Relaxed surfaces of CrGaB (Cmcm)

Miller indices refer to the conventional cell with roughly a = 3.0 Å, b = 14.4 Å, c = 3.0 Å. A slab's termination, or an adsorbate's site, needn't be the most stable one. Unless it was free, the lattice is the bulk crystal's, which may come from another functional.

A (010) slab (8 B, 8 Cr and 8 Ga atoms), relaxed in r2SCAN:
24
Lattice="3.0364 0 0 0 6.0271 0 0 0 26.2352" pbc="T T F"
Ga 0 0.758 6.971
Ga 0 3.771 6.971
Cr 1.518 2.261 8.63
Cr 1.518 5.275 8.63
B 0 0.756 9.311
B 0 3.769 9.311
B 0 2.263 10.195
B 0 5.277 10.195
Cr 1.518 0.757 10.883
Cr 1.518 3.77 10.883
Ga 0 2.263 12.382
Ga 0 5.277 12.382
Ga 1.518 0.757 13.853
Ga 1.518 3.77 13.853
Cr 0 2.264 15.352
Cr 0 5.277 15.352
B 1.518 0.757 16.04
B 1.518 3.771 16.04
B 1.518 2.264 16.924
B 1.518 5.278 16.924
Cr 0 0.759 17.605
Cr 0 3.773 17.605
Ga 1.518 2.263 19.264
Ga 1.518 5.276 19.264
